Relaxed structures: R-3m PdCoO2(0001) on Fd-3m LaRh2(111)

4 cells of PdCoO2(0001) on 1 of LaRh2(111), with [11-20] along [10-1]; the film is strained by −4.3% and −4.3% in the plane and +2.0% along its normal. The learned potential PET-MAD placed the film on the substrate, for up to three pairs of terminations. DFT then relaxed up to 6 Å on each side of the interface, with the rest of the substrate held and the rest of the film rigid, and the same atoms of each slab alone.

The interface (8 Co, 6 La, 16 O, 8 Pd and 12 Rh atoms), relaxed in r2SCAN+rVV10:
50
Lattice="5.3938 0 0 -2.6969 4.6712 0 0 0 38.4" pbc="T T F"
La 0.008 3.122 7.014
Rh 1.337 0.762 8.46
Rh 4.074 0.768 8.467
Rh 2.703 3.136 8.466
La -0.001 3.112 10.211
Rh 2.698 1.554 10.587
La 2.694 4.67 11.209
Rh 2.697 0 12.847
Rh -1.348 2.336 12.847
Rh 1.348 2.336 12.847
La -0.001 0.004 14.527
Rh 0.001 3.116 15.012
La 2.698 1.561 15.744
Rh -0.008 1.594 17.245
Rh -1.307 3.876 17.248
Rh 1.317 3.892 17.245
Rh -2.678 4.666 19.219
La 2.693 1.57 19.376
O -0.013 0.023 21.245
O 2.685 0.037 21.26
O 1.351 2.35 21.259
O 4.019 2.35 21.259
Co -0.012 1.581 22.283
Co 2.685 1.579 22.332
Co -1.36 3.914 22.283
Co 1.335 3.914 22.283
O 1.327 0.796 23.307
O 4.043 0.795 23.307
O -0.012 3.136 23.293
O 2.685 3.147 23.307
Pd 1.332 0.801 25.301
Pd 4.034 0.801 25.301
Pd -0.014 3.137 25.296
Pd 2.683 3.14 25.301
O 1.332 0.803 27.298
O 4.028 0.803 27.298
O -0.017 3.139 27.298
O 2.68 3.139 27.298
Co 2.679 0.024 28.316
Co 5.376 0.024 28.316
Co 1.33 2.36 28.316
Co 4.027 2.36 28.316
O -0.017 1.583 29.309
O 2.68 1.583 29.309
O -1.366 3.918 29.309
O 1.331 3.918 29.309
Pd -0.003 1.594 31.426
Pd 2.694 1.594 31.426
Pd -1.351 3.93 31.426
Pd 1.346 3.93 31.426

The strained slab of R-3m PdCoO2(0001) alone (8 Co, 16 O and 8 Pd atoms), relaxed in r2SCAN+rVV10:
32
Lattice="5.3938 0 0 -2.6969 4.6712 0 0 0 24" pbc="T T F"
O -0.01 0.024 6.933
O 2.686 0.024 6.933
O -1.359 2.359 6.933
O 1.338 2.359 6.933
Co -0.011 1.581 7.866
Co 2.687 1.581 7.866
Co -1.359 3.917 7.866
Co 1.338 3.917 7.866
O 1.338 0.802 8.916
O 4.035 0.802 8.916
O -0.01 3.138 8.916
O 2.686 3.138 8.916
Pd 1.336 0.8 10.897
Pd 4.032 0.8 10.897
Pd -0.013 3.135 10.897
Pd 2.684 3.135 10.897
O 1.333 0.798 12.902
O 4.03 0.798 12.902
O -0.015 3.134 12.902
O 2.682 3.134 12.902
Co 2.681 0.02 13.919
Co 5.378 0.02 13.919
Co 1.332 2.355 13.919
Co 4.029 2.355 13.919
O -0.015 1.578 14.912
O 2.682 1.578 14.912
O -1.364 3.913 14.912
O 1.333 3.913 14.912
Pd -0.001 1.589 17.029
Pd 2.696 1.589 17.029
Pd -1.349 3.925 17.029
Pd 1.348 3.925 17.029

The interface (8 Co, 6 La, 16 O, 8 Pd and 12 Rh atoms), relaxed in r2SCAN+rVV10:
50
Lattice="5.3938 0 0 -2.6969 4.6712 0 0 0 38.4" pbc="T T F"
La 0.008 3.122 6.918
Rh 1.337 0.762 8.364
Rh 4.074 0.768 8.37
Rh 2.703 3.136 8.369
La -0.001 3.112 10.115
Rh 2.698 1.554 10.491
La 2.694 4.67 11.113
Rh 2.697 0 12.751
Rh -1.348 2.336 12.751
Rh 1.348 2.336 12.751
La 5.388 0.004 14.432
Rh -0.004 3.118 14.934
La 2.694 1.56 15.592
Rh -0.007 1.589 17.141
Rh -1.332 3.886 17.139
Rh 1.32 3.887 17.143
La 2.68 1.57 19
Rh 5.381 0.014 19.198
Pd -0.013 1.558 21.336
Pd -1.364 3.916 21.329
Pd 1.352 3.924 21.339
Pd 2.686 1.58 21.491
O -0.02 1.587 23.525
O -1.364 3.915 23.525
O 1.323 3.914 23.525
O 2.675 1.581 23.596
Co 1.323 0.801 24.549
Co 4.028 0.801 24.55
Co -0.021 3.138 24.538
Co 2.675 3.143 24.549
O 2.676 0.023 25.564
O 5.373 0.025 25.563
O 1.326 2.361 25.565
O 4.026 2.361 25.564
Pd 2.676 0.028 27.566
Pd 5.373 0.028 27.566
Pd 1.328 2.363 27.566
Pd 4.024 2.363 27.566
O -0.018 0.033 29.532
O 2.679 0.033 29.532
O -1.366 2.369 29.532
O 1.331 2.369 29.532
Co -0.019 1.589 30.575
Co 2.678 1.589 30.575
Co -1.368 3.925 30.575
Co 1.329 3.925 30.575
O 1.33 0.812 31.5
O 4.027 0.812 31.5
O -0.019 3.147 31.5
O 2.678 3.147 31.5

The strained slab of R-3m PdCoO2(0001) alone (8 Co, 16 O and 8 Pd atoms), relaxed in r2SCAN+rVV10:
32
Lattice="5.3938 0 0 -2.6969 4.6712 0 0 0 24" pbc="T T F"
Pd -0.019 1.587 6.965
Pd 2.678 1.587 6.965
Pd -1.367 3.923 6.965
Pd 1.33 3.922 6.965
O -0.026 1.583 9.059
O 2.671 1.583 9.059
O -1.374 3.918 9.059
O 1.323 3.918 9.059
Co 1.323 0.804 10.067
Co 4.019 0.804 10.067
Co -0.026 3.139 10.068
Co 2.671 3.139 10.067
O 2.671 0.025 11.085
O 5.368 0.025 11.085
O 1.323 2.36 11.085
O 4.02 2.361 11.085
Pd 2.672 0.028 13.091
Pd 5.369 0.028 13.091
Pd 1.324 2.364 13.091
Pd 4.02 2.364 13.091
O 2.675 0.033 15.058
O 5.372 0.033 15.058
O 1.327 2.369 15.058
O 4.024 2.369 15.058
Co -0.023 1.59 16.101
Co 2.674 1.59 16.101
Co -1.372 3.925 16.101
Co 1.325 3.925 16.101
O 1.326 0.812 17.026
O 4.023 0.812 17.026
O -0.023 3.148 17.026
O 2.674 3.148 17.026

The interface (8 Co, 6 La, 16 O, 8 Pd and 12 Rh atoms), relaxed in r2SCAN+rVV10:
50
Lattice="5.3938 0 0 -2.6969 4.6712 0 0 0 38.4" pbc="T T F"
Rh 0.007 0.001 6.827
La 0 3.104 7.054
Rh 1.365 0.775 8.865
Rh 4.032 0.78 8.861
Rh 2.696 3.092 8.857
La -0.002 3.107 10.457
Rh 2.698 1.551 11.067
La 2.695 4.665 11.595
Rh 2.697 0 13.269
Rh -1.348 2.336 13.269
Rh 1.348 2.336 13.269
La -0.002 0.006 14.885
Rh -0.006 3.12 15.445
La 2.693 1.565 16.099
Rh -0.001 1.551 17.574
Rh -1.357 3.909 17.564
Rh 1.362 3.911 17.568
La 2.719 1.569 19.655
O 0.023 0.016 21.434
O 2.72 0.029 21.434
O -1.338 2.344 21.433
O 1.383 2.344 21.433
Co 0.023 1.562 22.454
Co 2.719 1.573 22.522
Co -1.335 3.913 22.454
Co 1.38 3.913 22.454
O 1.361 0.788 23.484
O 4.078 0.788 23.485
O 0.023 3.13 23.472
O 2.72 3.141 23.484
Pd 1.366 0.794 25.475
Pd 4.068 0.794 25.475
Pd 0.02 3.131 25.465
Pd 2.717 3.133 25.475
O 1.366 0.797 27.475
O 4.063 0.797 27.475
O 0.018 3.132 27.475
O 2.715 3.132 27.475
Co 0.016 0.018 28.493
Co 2.713 0.018 28.493
Co -1.332 2.353 28.493
Co 1.365 2.353 28.493
O 0.017 1.576 29.486
O 2.714 1.576 29.486
O -1.331 3.912 29.486
O 1.366 3.912 29.486
Pd 0.032 1.587 31.603
Pd 2.729 1.587 31.603
Pd -1.317 3.923 31.603
Pd 1.38 3.923 31.603
